Relaxed structures from a DFT study of an adatom of Ni on free-standing monolayer 1T-PtS2

They can include metastable forms and reference structures, such as a clean host or a free molecule. Learned potentials proposed many of the starting structures, and made any amorphous part.

A slab (NiPt25S50, charge +2, net moment 2 μB), relaxed in r2SCAN+rVV10:
76
Lattice="17.6178 0 0 -8.8089 15.2574 0 0 0 18" pbc="T T F"
S 1.806 1.04 7.131
S 15.815 1.041 7.133
S 7.037 4.063 7.138
S 10.581 4.063 7.138
S 8.81 7.132 7.138
S 8.81 13.174 7.132
S 5.262 0.984 7.204
S 8.811 0.99 7.178
S 12.359 0.984 7.205
S 0 4.048 7.232
S 3.484 4.063 7.203
S 14.135 4.063 7.204
S -1.745 7.12 7.227
S 1.747 7.12 7.227
S 5.263 7.134 7.178
S 12.356 7.134 7.178
S -3.515 10.185 7.228
S 0.001 10.171 7.24
S 3.517 10.186 7.228
S 7.033 10.209 7.204
S 10.587 10.21 7.205
S -5.301 13.232 7.233
S -1.769 13.209 7.227
S 1.771 13.209 7.228
S 5.305 13.233 7.233
Pt 0.001 -0.001 8.246
Pt 7.047 0 8.444
Pt 10.574 0 8.445
Pt 5.294 3.056 8.407
Pt 8.809 3.052 8.388
Pt 12.325 3.056 8.408
Pt -3.523 6.101 8.444
Pt 3.524 6.101 8.444
Pt 7.048 6.103 8.388
Pt 10.571 6.103 8.388
Pt 8.81 9.145 8.408
Pt -5.286 9.156 8.445
Pt 5.288 9.156 8.445
Pt 3.526 0.03 8.466
Pt 14.094 0.031 8.467
Pt 1.791 3.037 8.464
Pt 15.829 3.037 8.466
Pt 0.001 6.092 8.478
Pt -1.761 9.154 8.476
Pt 1.763 9.154 8.476
Pt -3.531 12.211 8.479
Pt 0.002 12.206 8.476
Pt 3.534 12.211 8.48
Pt 7.075 12.188 8.466
Pt 10.546 12.189 8.467
S 8.81 5.086 9.622
S 0.001 1.961 9.725
S 3.557 2.053 9.703
S 7.055 2.058 9.653
S 10.564 2.059 9.653
S 14.06 2.055 9.706
S -1.774 5.07 9.717
S 1.776 5.068 9.716
S 5.311 5.08 9.653
S 12.308 5.08 9.653
S -3.542 8.126 9.695
S 0.002 8.127 9.719
S 3.544 8.126 9.695
S 7.065 8.119 9.653
S 10.555 8.118 9.653
S 8.81 11.149 9.705
S -5.305 11.185 9.719
S -1.769 11.193 9.72
S 1.771 11.193 9.72
S 5.308 11.185 9.719
S -7.108 14.277 9.729
S -3.529 14.259 9.718
S 0.001 14.263 9.695
S 3.533 14.26 9.719
S 7.113 14.276 9.726
Ni 0 0.001 10.869

A slab (NiPt25S50, charge +2, net moment 2 μB), relaxed in r2SCAN+rVV10:
76
Lattice="17.6178 0 0 -8.8089 15.2574 0 0 0 18" pbc="T T F"
S 1.752 1.017 7.148
S 5.276 1.006 7.113
S 8.819 1.006 7.114
S 12.343 1.018 7.15
S 15.857 1.018 7.119
S 3.476 4.042 7.142
S 10.62 4.041 7.143
S -0.005 4.061 7.149
S 7.048 4.061 7.083
S -1.761 7.116 7.136
S 1.747 7.119 7.114
S 5.279 7.125 7.083
S 8.817 7.125 7.083
S 12.349 7.119 7.114
S -3.521 10.174 7.13
S -0.002 10.174 7.13
S 3.518 10.187 7.114
S 7.047 10.229 7.142
S 10.577 10.187 7.113
S -5.289 13.227 7.135
S -1.761 13.221 7.13
S 1.767 13.227 7.136
S 5.29 13.233 7.149
S 8.805 13.233 7.149
S 14.1 4.061 7.15
Pt 5.285 3.055 8.342
Pt 8.811 3.055 8.342
Pt 3.526 6.101 8.342
Pt 7.048 6.104 8.325
Pt 10.57 6.101 8.342
Pt 5.289 9.155 8.342
Pt 8.807 9.156 8.342
Pt 3.529 0.001 8.38
Pt 7.048 0.001 8.363
Pt 10.567 0.001 8.382
Pt -1.761 3.061 8.386
Pt 1.779 3.062 8.407
Pt 12.316 3.062 8.409
Pt -3.525 6.108 8.382
Pt 0.003 6.107 8.381
Pt -5.285 9.155 8.363
Pt -1.761 9.157 8.376
Pt 1.763 9.155 8.363
Pt -7.044 12.203 8.38
Pt -3.522 12.206 8.375
Pt -0.001 12.206 8.376
Pt 3.522 12.203 8.381
Pt 7.048 12.188 8.408
Pt -8.801 15.254 8.386
Pt 5.279 15.254 8.386
S 3.544 2.039 9.631
S 10.551 2.039 9.633
S 7.048 2.057 9.579
S -1.761 5.092 9.639
S 1.776 5.101 9.632
S 5.298 5.093 9.584
S 8.798 5.093 9.584
S 12.32 5.102 9.633
S -3.53 8.139 9.617
S 0.008 8.139 9.617
S 3.543 8.127 9.58
S 7.048 8.125 9.584
S 10.552 8.127 9.579
S -5.287 11.183 9.616
S -1.761 11.19 9.62
S 1.765 11.183 9.617
S 5.28 11.17 9.632
S 8.816 11.171 9.632
S -7.041 14.239 9.638
S -3.519 14.247 9.616
S -0.004 14.247 9.617
S 3.519 14.238 9.639
S -0.086 1.985 9.718
S 14.182 1.985 9.718
S 7.048 14.342 9.719
Ni 15.857 1.019 10.917

A slab (NiPt25S50), relaxed in r2SCAN+rVV10:
76
Lattice="17.6178 0 0 -8.8089 15.2574 0 0 0 18" pbc="T T F"
S 1.856 1.069 7.207
S 15.766 1.071 7.205
S 8.813 13.119 7.207
S 5.308 1.018 7.349
S 12.314 1.019 7.349
S 0.002 4.062 7.344
S 3.536 4.085 7.348
S 14.085 4.087 7.35
S 7.041 10.154 7.348
S 10.583 10.154 7.35
S -5.289 13.227 7.346
S 5.294 13.227 7.343
S 8.811 1.011 7.368
S 7.054 4.071 7.353
S 10.568 4.072 7.354
S -1.759 7.12 7.37
S 1.762 7.12 7.368
S 5.282 7.123 7.366
S 8.812 7.115 7.354
S 12.34 7.124 7.369
S -3.522 10.173 7.37
S 0.002 10.172 7.37
S 3.526 10.173 7.367
S -1.761 13.223 7.37
S 1.765 13.223 7.368
Pt 0.002 0.001 8.257
Pt 3.521 0.016 8.571
Pt 7.048 0 8.611
Pt 10.574 0 8.611
Pt 14.102 0.017 8.569
Pt 1.776 3.039 8.569
Pt 15.847 3.039 8.57
Pt 5.294 3.055 8.591
Pt 8.811 3.052 8.603
Pt 12.329 3.055 8.592
Pt -3.521 6.102 8.612
Pt 0.002 6.093 8.605
Pt 3.525 6.102 8.609
Pt 7.049 6.103 8.602
Pt 10.573 6.103 8.604
Pt 8.811 9.148 8.591
Pt -5.284 9.156 8.613
Pt -1.76 9.155 8.614
Pt 1.764 9.155 8.613
Pt 5.288 9.156 8.609
Pt -3.531 12.212 8.607
Pt 0.003 12.206 8.614
Pt 3.535 12.212 8.604
Pt 7.067 12.202 8.568
Pt 10.556 12.203 8.571
S 0.003 1.912 9.764
S 3.524 2.034 9.82
S 7.047 2.039 9.849
S 10.575 2.038 9.849
S 14.099 2.033 9.821
S -1.754 5.062 9.848
S 1.76 5.062 9.846
S 5.29 5.082 9.848
S 8.81 5.086 9.846
S 7.054 8.137 9.848
S 10.568 8.138 9.85
S -5.301 11.205 9.849
S 5.306 11.205 9.846
S 8.811 11.191 9.821
S -3.544 14.248 9.849
S 3.55 14.248 9.847
S -7.152 14.303 9.77
S 7.157 14.303 9.763
S 12.332 5.082 9.85
S -3.52 8.138 9.863
S 0.003 8.13 9.855
S 3.525 8.138 9.859
S -1.766 11.193 9.856
S 1.772 11.193 9.854
S 0.003 14.24 9.861
Ni -0.004 0.005 10.795

A slab (NiPt25S50), relaxed in r2SCAN+rVV10:
76
Lattice="17.6178 0 0 -8.8089 15.2574 0 0 0 18" pbc="T T F"
S 8.81 13.044 7.228
S 1.781 1.094 7.432
S 15.84 1.093 7.432
S 10.58 4.051 7.45
S 5.279 7.107 7.436
S 8.81 7.085 7.411
S 12.341 7.107 7.435
S 7.033 10.132 7.387
S 10.587 10.132 7.387
S -3.519 10.174 7.44
S 3.522 10.174 7.44
S -5.287 13.244 7.424
S 5.29 13.244 7.425
S 5.279 1.018 7.472
S 8.81 1.009 7.465
S 12.342 1.018 7.472
S 0.002 4.079 7.543
S 3.509 4.058 7.48
S 7.04 4.051 7.45
S 14.111 4.059 7.478
S -1.751 7.12 7.479
S 1.754 7.12 7.48
S 0.002 10.178 7.459
S -1.762 13.23 7.455
S 1.765 13.23 7.455
Pt 8.81 15.154 8.401
Pt 8.81 9.13 8.631
Pt 7.063 12.176 8.616
Pt 10.557 12.176 8.616
Pt 3.51 0.019 8.696
Pt 7.043 0 8.708
Pt 10.578 0 8.708
Pt 14.11 0.019 8.696
Pt 5.283 3.05 8.714
Pt 8.81 3.046 8.699
Pt 12.337 3.05 8.713
Pt -3.522 6.108 8.709
Pt 3.525 6.108 8.71
Pt 7.047 6.092 8.678
Pt 10.573 6.092 8.678
Pt 5.288 9.148 8.671
Pt 12.333 9.148 8.67
Pt -1.763 9.166 8.704
Pt 1.765 9.166 8.704
Pt -3.534 12.213 8.682
Pt 0.001 12.213 8.7
Pt 3.537 12.213 8.682
Pt -1.756 3.073 8.785
Pt 1.758 3.073 8.786
Pt 0.001 6.122 8.753
S -7.148 14.267 9.843
S 7.15 14.268 9.844
S 5.293 5.091 9.946
S 8.81 5.085 9.929
S 12.328 5.091 9.945
S 7.058 8.134 9.903
S 10.562 8.134 9.903
S -3.533 8.152 9.942
S 3.536 8.152 9.942
S -5.309 11.196 9.908
S -1.773 11.203 9.938
S 1.776 11.203 9.938
S 5.312 11.196 9.908
S 8.81 11.163 9.861
S -3.541 14.237 9.941
S 0.001 14.243 9.949
S 3.544 14.237 9.942
S 3.529 2.026 9.978
S 7.05 2.035 9.954
S 10.571 2.036 9.953
S 14.092 2.027 9.977
S -1.783 5.132 10
S 1.786 5.132 10.001
S 0.001 8.173 9.968
S 0 2.382 10.289
Ni -0.003 0.368 10.772

A slab (NiPt25S50), relaxed in r2SCAN+rVV10:
76
Lattice="17.6178 0 0 -8.8089 15.2574 0 0 0 18" pbc="T T F"
S 1.775 1.028 7.284
S 5.289 1.021 7.294
S 8.808 1.021 7.293
S 12.32 1.029 7.283
S 15.858 1.017 7.259
S 0.018 4.076 7.282
S 3.532 4.073 7.301
S 7.048 4.069 7.297
S 10.565 4.073 7.302
S 14.079 4.076 7.282
S -1.761 7.122 7.287
S 1.767 7.121 7.293
S 5.287 7.12 7.297
S 8.81 7.12 7.297
S 12.329 7.121 7.293
S -3.524 10.171 7.289
S 0.003 10.171 7.289
S 3.526 10.168 7.293
S 7.049 10.163 7.3
S 10.57 10.169 7.293
S -5.283 13.223 7.288
S -1.761 13.225 7.289
S 1.762 13.223 7.287
S 5.289 13.207 7.282
S 8.808 13.208 7.284
Pt 3.528 0.001 8.535
Pt 7.048 0.001 8.538
Pt 10.569 0.001 8.534
Pt -1.76 3.066 8.512
Pt 5.288 3.054 8.541
Pt 8.809 3.054 8.54
Pt -3.525 6.106 8.534
Pt 0.004 6.106 8.534
Pt 3.527 6.104 8.54
Pt 7.048 6.103 8.542
Pt 10.57 6.104 8.54
Pt -5.284 9.155 8.538
Pt -1.761 9.155 8.534
Pt 1.763 9.155 8.537
Pt 5.287 9.153 8.54
Pt 8.809 9.153 8.54
Pt -7.045 12.203 8.535
Pt -3.522 12.206 8.534
Pt 0.001 12.206 8.534
Pt 3.524 12.203 8.534
Pt -8.796 15.252 8.515
Pt 5.275 15.251 8.513
Pt 1.759 3.05 8.559
Pt 12.338 3.05 8.559
Pt 7.048 12.211 8.558
S -0.059 2.004 9.825
S 3.526 2.031 9.789
S 7.048 2.033 9.786
S 10.571 2.031 9.789
S 14.156 2.002 9.824
S -1.76 5.086 9.77
S 1.76 5.089 9.789
S 5.288 5.087 9.789
S 8.809 5.087 9.789
S 12.337 5.089 9.789
S -3.52 8.14 9.782
S -0.001 8.14 9.781
S 3.523 8.139 9.786
S 7.048 8.136 9.788
S 10.573 8.139 9.786
S -5.282 11.19 9.782
S -1.76 11.189 9.779
S 1.761 11.19 9.781
S 5.283 11.19 9.788
S 8.814 11.19 9.788
S -7.046 14.241 9.772
S -3.522 14.238 9.782
S 0.001 14.238 9.781
S 3.525 14.241 9.77
S 7.047 14.307 9.825
Ni 15.858 1.015 10.741

A slab (NiPt25S50, net moment 2 μB), relaxed in r2SCAN+rVV10:
76
Lattice="17.6178 0 0 -8.8089 15.2574 0 0 0 18" pbc="T T F"
S 8.811 12.959 7.216
S 5.29 1.026 7.446
S 8.811 1.015 7.447
S 12.332 1.026 7.446
S 1.797 1.116 7.379
S 15.824 1.116 7.379
S 7.04 4.062 7.448
S 10.581 4.062 7.449
S 8.811 7.093 7.431
S 7.031 10.137 7.418
S 10.59 10.137 7.418
S -5.291 13.232 7.409
S -1.761 13.226 7.443
S 1.765 13.226 7.443
S 5.295 13.232 7.409
S 3.496 4.061 7.486
S 14.125 4.061 7.487
S -1.747 7.116 7.499
S 1.751 7.116 7.499
S 5.277 7.111 7.454
S 12.344 7.111 7.454
S -3.519 10.166 7.453
S 0.002 10.171 7.466
S 3.523 10.166 7.453
S 0.002 4.078 7.552
Pt 8.811 15.191 8.291
Pt 7.069 12.175 8.622
Pt 10.553 12.175 8.621
Pt 3.516 0.026 8.655
Pt 7.045 0.003 8.689
Pt 10.577 0.003 8.69
Pt 14.106 0.026 8.655
Pt 8.811 3.049 8.689
Pt 5.283 3.051 8.703
Pt 12.338 3.051 8.704
Pt -3.518 6.105 8.726
Pt 3.522 6.105 8.726
Pt 7.046 6.094 8.691
Pt 10.575 6.094 8.691
Pt -5.281 9.149 8.694
Pt 5.285 9.149 8.694
Pt 8.811 9.132 8.657
Pt -1.761 9.164 8.718
Pt 1.764 9.164 8.718
Pt -3.533 12.215 8.677
Pt 0.002 12.214 8.694
Pt 3.537 12.215 8.677
Pt -1.75 3.06 8.788
Pt 1.754 3.06 8.788
Pt 0.002 6.115 8.772
S -7.146 14.296 9.8
S 7.15 14.297 9.8
S 7.051 2.035 9.938
S 10.57 2.035 9.938
S 8.811 5.08 9.935
S 7.057 8.133 9.926
S 10.564 8.133 9.926
S -5.3 11.208 9.923
S -1.772 11.211 9.939
S 1.776 11.211 9.939
S 5.304 11.208 9.923
S 8.811 11.17 9.883
S -3.544 14.246 9.919
S 0.002 14.247 9.935
S 3.548 14.246 9.92
S 3.535 2.014 9.958
S 14.087 2.014 9.958
S -1.779 5.115 10.017
S 1.783 5.114 10.017
S 5.293 5.083 9.952
S 12.328 5.083 9.953
S -3.527 8.148 9.962
S 3.531 8.148 9.962
S 0.002 8.171 9.985
S 0.002 2.342 10.282
Ni 0.002 0.251 10.784

A slab (NiPt25S50, net moment 2 μB), relaxed in r2SCAN+rVV10:
76
Lattice="17.6178 0 0 -8.8089 15.2574 0 0 0 18" pbc="T T F"
S 3.545 4.083 7.148
S 7.043 4.07 7.142
S 10.528 4.095 7.127
S 5.282 7.123 7.149
S 8.807 7.125 7.142
S 7.047 10.149 7.149
S 1.76 1.022 7.193
S 5.284 1.014 7.168
S 8.821 1.011 7.169
S 12.355 1.021 7.213
S 15.864 1.014 7.198
S 14.103 4.049 7.213
S -0.005 4.064 7.199
S -1.759 7.115 7.186
S 1.754 7.119 7.176
S 12.345 7.115 7.169
S -3.518 10.171 7.175
S 0.001 10.172 7.179
S 3.522 10.18 7.175
S 10.574 10.176 7.168
S -5.284 13.223 7.178
S -1.757 13.221 7.175
S 1.769 13.226 7.186
S 5.288 13.232 7.199
S 8.805 13.224 7.193
Pt 3.531 0.001 8.425
Pt 7.052 0.002 8.413
Pt 10.574 0.004 8.432
Pt 1.779 3.063 8.437
Pt 5.287 3.054 8.402
Pt 8.809 3.057 8.396
Pt 12.304 3.069 8.428
Pt 0.003 6.104 8.434
Pt 3.528 6.104 8.405
Pt 7.047 6.104 8.39
Pt 10.567 6.103 8.396
Pt 14.094 6.1 8.432
Pt -5.283 9.152 8.413
Pt -1.76 9.154 8.425
Pt 1.763 9.155 8.421
Pt 5.287 9.152 8.405
Pt 8.808 9.154 8.402
Pt -7.043 12.201 8.425
Pt -3.52 12.205 8.42
Pt 0.003 12.207 8.425
Pt 3.525 12.204 8.434
Pt 7.047 12.188 8.437
Pt -8.792 15.249 8.443
Pt -1.755 3.052 8.454
Pt 5.289 15.253 8.454
S 7.051 2.041 9.649
S 5.293 5.089 9.643
S 8.803 5.09 9.638
S 7.049 8.131 9.643
S 10.567 8.133 9.649
S -0.033 1.997 9.75
S 3.541 2.04 9.667
S 10.554 2.049 9.664
S -1.76 5.092 9.689
S 1.778 5.094 9.671
S 12.313 5.095 9.664
S -3.526 8.139 9.666
S 0.004 8.141 9.672
S 3.53 8.135 9.657
S -5.281 11.182 9.663
S -1.76 11.189 9.668
S 1.762 11.185 9.671
S 5.287 11.173 9.671
S 8.814 11.173 9.667
S -7.03 14.232 9.678
S -3.515 14.242 9.663
S -0.002 14.244 9.666
S 3.52 14.237 9.689
S 7.064 14.289 9.749
S 14.226 1.96 9.803
Ni 15.92 0.981 10.873

A slab (NiPt25S50, charge +1, net moment 1 μB), relaxed in r2SCAN+rVV10:
76
Lattice="17.6178 0 0 -8.8089 15.2574 0 0 0 18" pbc="T T F"
S 1.826 1.046 7.153
S 5.289 1.004 7.241
S 8.81 1.003 7.237
S 12.332 1.004 7.241
S 15.795 1.047 7.154
S 3.505 4.067 7.249
S 7.045 4.07 7.215
S 10.576 4.07 7.215
S 5.273 7.128 7.24
S 8.811 7.128 7.217
S 12.348 7.129 7.242
S 7.038 10.189 7.247
S 10.583 10.19 7.249
S 8.811 13.167 7.156
S 0.001 4.054 7.262
S 14.117 4.067 7.251
S -1.751 7.117 7.269
S 1.753 7.117 7.267
S -3.516 10.177 7.267
S 0.001 10.169 7.275
S 3.519 10.177 7.265
S -5.288 13.227 7.255
S -1.762 13.214 7.266
S 1.764 13.214 7.265
S 5.291 13.227 7.254
Pt 0.001 -0.001 8.257
Pt 3.535 0.017 8.488
Pt 7.051 0 8.494
Pt 10.57 0 8.494
Pt 14.086 0.018 8.488
Pt 1.787 3.037 8.494
Pt 15.834 3.037 8.496
Pt 5.296 3.055 8.469
Pt 8.81 3.054 8.462
Pt 12.325 3.055 8.47
Pt -3.522 6.1 8.498
Pt 0.001 6.091 8.515
Pt 3.525 6.1 8.496
Pt 7.049 6.105 8.465
Pt 10.572 6.105 8.466
Pt -5.284 9.157 8.497
Pt -1.76 9.152 8.515
Pt 1.763 9.152 8.513
Pt 5.287 9.157 8.495
Pt 8.811 9.151 8.472
Pt -3.527 12.209 8.511
Pt 0.001 12.204 8.514
Pt 3.53 12.209 8.509
Pt 7.065 12.198 8.484
Pt 10.556 12.199 8.486
S 0.003 1.962 9.719
S 3.547 2.039 9.733
S 7.054 2.048 9.717
S 10.567 2.048 9.717
S 14.074 2.038 9.735
S 5.301 5.082 9.72
S 8.81 5.087 9.703
S 12.319 5.082 9.721
S -3.533 8.131 9.746
S 3.536 8.131 9.744
S 7.059 8.131 9.72
S 10.562 8.13 9.721
S 5.304 11.195 9.748
S 8.81 11.179 9.733
S 0.002 14.25 9.746
S -7.109 14.297 9.712
S 3.531 14.251 9.75
S 7.111 14.294 9.707
S -1.767 5.068 9.756
S 1.771 5.068 9.754
S 0.002 8.127 9.759
S -5.301 11.195 9.75
S -1.766 11.19 9.758
S 1.77 11.19 9.757
S -3.528 14.251 9.751
Ni 17.613 0.002 10.847

A slab (NiPt25S50, charge +1, net moment 1 μB), relaxed in r2SCAN+rVV10:
76
Lattice="17.6178 0 0 -8.8089 15.2574 0 0 0 18" pbc="T T F"
S 15.858 1.024 7.13
S 1.775 1.024 7.182
S 5.286 1.012 7.185
S 8.812 1.012 7.184
S 12.322 1.025 7.181
S 0.015 4.073 7.184
S 3.507 4.06 7.198
S 7.049 4.068 7.174
S 10.592 4.06 7.199
S 14.082 4.073 7.185
S -1.76 7.119 7.193
S 1.759 7.122 7.187
S 5.285 7.126 7.175
S 8.813 7.126 7.176
S 12.338 7.122 7.188
S -3.522 10.171 7.194
S 0.001 10.171 7.193
S 3.522 10.176 7.188
S 7.049 10.214 7.215
S 10.575 10.177 7.189
S -5.286 13.222 7.191
S -1.76 13.221 7.191
S 1.765 13.222 7.19
S 5.292 13.209 7.188
S 8.805 13.21 7.19
Pt 0.009 -0.001 8.394
Pt 3.53 0.001 8.434
Pt 7.049 0 8.432
Pt 10.567 0.001 8.433
Pt 14.089 -0.001 8.392
Pt -1.76 3.064 8.402
Pt 5.288 3.054 8.422
Pt 8.809 3.054 8.423
Pt -3.525 6.105 8.437
Pt 0.005 6.106 8.436
Pt 3.527 6.103 8.425
Pt 7.049 6.104 8.419
Pt 10.571 6.103 8.426
Pt -5.284 9.155 8.436
Pt -1.76 9.155 8.438
Pt 1.763 9.155 8.435
Pt 5.288 9.156 8.429
Pt 8.81 9.156 8.429
Pt -7.045 12.203 8.439
Pt -3.522 12.206 8.437
Pt 0.001 12.205 8.436
Pt 3.524 12.203 8.437
Pt 1.776 3.054 8.457
Pt 12.322 3.054 8.458
Pt 7.048 12.19 8.471
S -0.066 2 9.7
S 3.538 2.033 9.688
S 7.049 2.044 9.665
S 10.56 2.032 9.688
S 14.165 1.998 9.699
S -1.76 5.081 9.674
S 1.77 5.093 9.688
S 5.293 5.088 9.669
S 8.805 5.088 9.669
S 12.328 5.093 9.689
S -3.524 8.137 9.683
S 0.004 8.137 9.682
S 3.535 8.133 9.668
S 7.049 8.132 9.674
S 10.562 8.133 9.668
S -5.285 11.189 9.683
S -1.76 11.19 9.682
S 1.765 11.189 9.682
S 5.278 11.18 9.699
S 8.819 11.18 9.7
S -7.053 14.248 9.673
S -3.521 14.242 9.68
S 0.001 14.242 9.68
S 3.533 14.247 9.671
S 7.048 14.345 9.691
Ni 15.858 1.025 10.87

A slab (NiPt25S50, charge +1, net moment 3 μB), relaxed in r2SCAN+rVV10:
76
Lattice="17.6178 0 0 -8.8089 15.2574 0 0 0 18" pbc="T T F"
S 1.829 1.055 7.528
S 15.729 1.269 7.52
S 8.967 12.995 7.525
S 12.306 1.042 7.633
S 10.548 4.071 7.647
S 8.8 7.101 7.647
S 7.057 10.139 7.633
S 3.533 10.173 7.647
S 1.767 13.231 7.648
S 5.327 13.249 7.572
S 5.236 0.988 7.684
S 8.788 1.005 7.663
S 3.474 4.041 7.681
S 7.01 4.047 7.659
S -0.021 4.095 7.726
S 14.092 4.102 7.673
S -1.75 7.137 7.718
S 1.747 7.123 7.698
S 5.265 7.11 7.661
S 12.335 7.122 7.671
S -3.503 10.175 7.719
S 0.009 10.177 7.696
S 10.599 10.155 7.674
S -5.271 13.193 7.73
S -1.767 13.209 7.701
Pt 8.703 15.201 8.091
Pt 14.1 0.08 8.809
Pt 7.12 12.175 8.809
Pt 10.573 0.009 8.894
Pt 5.253 3.033 8.918
Pt 8.786 3.046 8.898
Pt 12.31 3.071 8.892
Pt -3.529 6.123 8.94
Pt 3.512 6.093 8.921
Pt 7.031 6.087 8.897
Pt 10.559 6.097 8.902
Pt -5.271 9.14 8.94
Pt 8.814 9.127 8.893
Pt 1.782 9.169 8.925
Pt 5.295 9.153 8.892
Pt 0.022 12.216 8.926
Pt 3.564 12.229 8.859
Pt -1.777 15.253 8.924
Pt 1.721 3.037 8.952
Pt -1.784 3.111 8.978
Pt 0.002 6.123 8.973
Pt -1.743 9.165 8.962
Pt -7.005 12.157 8.98
Pt -3.505 12.197 8.976
Pt -5.317 15.229 8.956
S 7.225 14.345 9.848
S 10.558 2.045 10.139
S 8.793 5.077 10.141
S 7.05 8.122 10.138
S 1.822 11.223 10.141
S 5.34 11.233 10.092
S 3.588 14.265 10.093
S 3.489 2.016 10.181
S 7.028 2.036 10.154
S 14.055 2.045 10.15
S -1.787 5.136 10.224
S 1.776 5.075 10.187
S 5.277 5.07 10.152
S 12.313 5.088 10.157
S -3.516 8.141 10.201
S 3.547 8.142 10.155
S 10.563 8.12 10.158
S 0.03 8.163 10.203
S -5.254 11.141 10.227
S -1.724 11.201 10.205
S 8.798 11.151 10.151
S -3.526 14.258 10.191
S 0.015 14.258 10.157
Ni 0.327 0.189 10.48
S -0.056 2.35 10.459
S -6.802 14.033 10.462

A slab (NiPt25S50, charge +2, net moment 2 μB), relaxed in HSE06:
76
Lattice="17.6268 0 0 -8.8134 15.2653 0 0 0 18" pbc="T T F"
S 1.808 1.044 7.106
S 8.814 0.989 7.148
S 15.819 1.044 7.107
S 7.041 4.065 7.104
S 10.587 4.065 7.105
S 5.264 7.138 7.148
S 8.814 7.136 7.104
S 12.364 7.138 7.148
S 8.814 13.177 7.106
S 5.262 0.984 7.175
S 12.366 0.984 7.176
S 0 4.054 7.211
S 3.483 4.065 7.176
S 14.145 4.065 7.176
S -1.745 7.126 7.204
S 1.746 7.126 7.205
S -3.515 10.191 7.204
S 0 10.177 7.22
S 3.516 10.191 7.204
S 7.035 10.217 7.176
S 10.593 10.217 7.175
S -5.302 13.238 7.211
S -1.769 13.215 7.204
S 1.77 13.215 7.205
S 5.303 13.239 7.211
Pt 0 0 8.214
Pt 8.814 3.054 8.334
Pt 7.052 6.106 8.334
Pt 10.576 6.106 8.334
Pt 3.534 0.032 8.422
Pt 7.051 0 8.397
Pt 10.577 0 8.397
Pt 14.093 0.031 8.423
Pt 1.794 3.045 8.423
Pt 15.833 3.045 8.423
Pt 5.299 3.059 8.356
Pt 12.329 3.059 8.357
Pt -3.525 6.106 8.397
Pt 0 6.098 8.437
Pt 3.526 6.106 8.397
Pt 8.814 9.147 8.356
Pt -5.288 9.159 8.397
Pt -1.762 9.159 8.434
Pt 1.763 9.159 8.434
Pt 5.289 9.159 8.397
Pt -3.532 12.216 8.437
Pt 0 12.212 8.434
Pt 3.533 12.216 8.437
Pt 7.074 12.189 8.423
Pt 10.554 12.189 8.423
S 8.814 5.089 9.547
S 0.001 1.948 9.642
S 3.566 2.059 9.634
S 7.061 2.062 9.581
S 10.567 2.062 9.581
S 14.062 2.059 9.635
S 5.316 5.083 9.581
S 12.311 5.084 9.581
S -3.547 8.129 9.628
S 3.547 8.129 9.628
S 7.07 8.12 9.581
S 10.558 8.12 9.581
S 8.814 11.148 9.634
S -7.126 14.291 9.642
S 0 14.273 9.628
S 7.127 14.292 9.643
S -1.779 5.075 9.653
S 1.78 5.075 9.653
S 0 8.133 9.658
S -5.307 11.187 9.652
S -1.77 11.199 9.658
S 1.77 11.199 9.658
S 5.308 11.187 9.653
S -3.528 14.269 9.652
S 3.529 14.269 9.653
Ni 0.002 0 10.896

A slab (NiPt25S50, charge +2, net moment 2 μB), relaxed in HSE06:
76
Lattice="17.6268 0 0 -8.8134 15.2653 0 0 0 18" pbc="T T F"
S 1.756 1.019 7.144
S 5.28 1.004 7.112
S 8.823 1.004 7.113
S 12.346 1.019 7.146
S 15.864 1.018 7.103
S 3.472 4.04 7.136
S 10.63 4.04 7.137
S -0.002 4.064 7.145
S 7.051 4.061 7.075
S 14.104 4.064 7.145
S -1.762 7.119 7.136
S 1.746 7.124 7.112
S 5.28 7.129 7.075
S 8.822 7.129 7.075
S 12.356 7.124 7.113
S -3.522 10.179 7.131
S -0.002 10.179 7.131
S 3.518 10.192 7.113
S 7.051 10.239 7.136
S 10.585 10.192 7.112
S -5.292 13.232 7.135
S -1.762 13.227 7.131
S 1.767 13.233 7.136
S 5.293 13.235 7.145
S 8.809 13.235 7.145
Pt 7.051 0 8.342
Pt 5.29 3.055 8.316
Pt 8.813 3.055 8.317
Pt 3.528 6.107 8.317
Pt 7.051 6.106 8.295
Pt 10.574 6.107 8.317
Pt -5.288 9.16 8.342
Pt 1.763 9.16 8.342
Pt 5.289 9.157 8.317
Pt 8.813 9.157 8.317
Pt 3.532 0.001 8.359
Pt 10.571 0.001 8.36
Pt -1.762 3.061 8.356
Pt 1.785 3.066 8.391
Pt 12.318 3.066 8.392
Pt -3.528 6.111 8.36
Pt 0.003 6.111 8.36
Pt -1.762 9.161 8.356
Pt -7.048 12.207 8.359
Pt -3.524 12.212 8.356
Pt -0.001 12.212 8.356
Pt 3.523 12.207 8.36
Pt 7.051 12.188 8.391
Pt -8.806 15.262 8.355
Pt 5.282 15.262 8.356
S 7.051 2.06 9.535
S 5.302 5.096 9.535
S 8.8 5.096 9.536
S 3.547 8.129 9.535
S 7.051 8.126 9.535
S 10.555 8.13 9.535
S 3.551 2.043 9.587
S 10.551 2.043 9.588
S -1.762 5.091 9.592
S 1.782 5.107 9.587
S 12.32 5.107 9.588
S -3.532 8.143 9.576
S 0.008 8.142 9.576
S -5.291 11.188 9.576
S -1.762 11.195 9.579
S 1.766 11.188 9.576
S 5.282 11.169 9.587
S 8.82 11.169 9.587
S -7.049 14.247 9.591
S 3.524 14.247 9.592
S -3.521 14.254 9.576
S -0.004 14.254 9.576
S -0.088 1.984 9.66
S 14.191 1.984 9.661
S 7.051 14.351 9.66
Ni 15.865 1.018 10.925
